Relaxed surfaces of Sc3Pt (P63/mmc)

Miller indices refer to the conventional cell with roughly a = 6.2 Å, c = 4.8 Å. A slab's termination, or an adsorbate's site, needn't be the most stable one. Unless it was free, the lattice is the bulk crystal's, which may come from another functional.

A (10-11) slab (12 Pt and 36 Sc atoms), relaxed in r2SCAN with the first 20 atoms held:
48
Lattice="7.8377 0 0 2.7472 11.5619 0 0 0 25.5157" pbc="T T F"
Sc 4.422 0.334 10.989
Sc 3.232 3.036 10.989
Sc 1.876 6.115 10.989
Sc 8.524 8.817 10.989
Sc 7.151 1.536 11.501
Sc 5.961 4.238 11.501
Sc 4.606 7.317 11.501
Sc 3.416 10.018 11.501
Sc 2.042 0.899 12.642
Sc 7.335 6.68 12.642
Pt 8.524 3.753 12.719
Pt 5.979 9.534 12.719
Pt 4.606 2.028 13.309
Pt 2.06 7.809 13.309
Sc 3.25 4.882 13.386
Sc 8.542 10.663 13.386
Sc 7.169 1.543 14.527
Sc 5.979 4.245 14.527
Sc 4.624 7.324 14.527
Sc 3.434 10.026 14.527
Sc 0.769 1.856 7.72
Sc 1.856 5.375 7.669
Sc 6.684 4.513 7.78
Sc 4.052 0.126 8.034
Sc 3.752 3.005 8.033
Sc 8.161 7.992 8.137
Pt 6.056 2.049 9.016
Sc 9.89 10.984 9.05
Sc 4.414 5.86 9.087
Pt 2.817 8.134 9.402
Sc 5.431 9.337 9.425
Pt 1.921 0.636 9.771
Pt 7.043 6.318 9.845
Sc 8.428 3.706 9.993
Sc 2.335 2.724 15.12
Sc 7.591 8.511 15.109
Sc 8.872 5.67 15.227
Sc 6.321 11.441 15.241
Pt 3.641 5.243 16.082
Pt 8.933 10.993 16.081
Pt 7.713 3.424 16.445
Pt 5.151 9.215 16.472
Sc 5.274 2.198 16.834
Sc 2.71 8.006 16.833
Sc 0.792 0.384 16.989
Sc 6.098 6.156 16.987
Sc 2.015 4.115 17.815
Sc 7.323 9.866 17.819
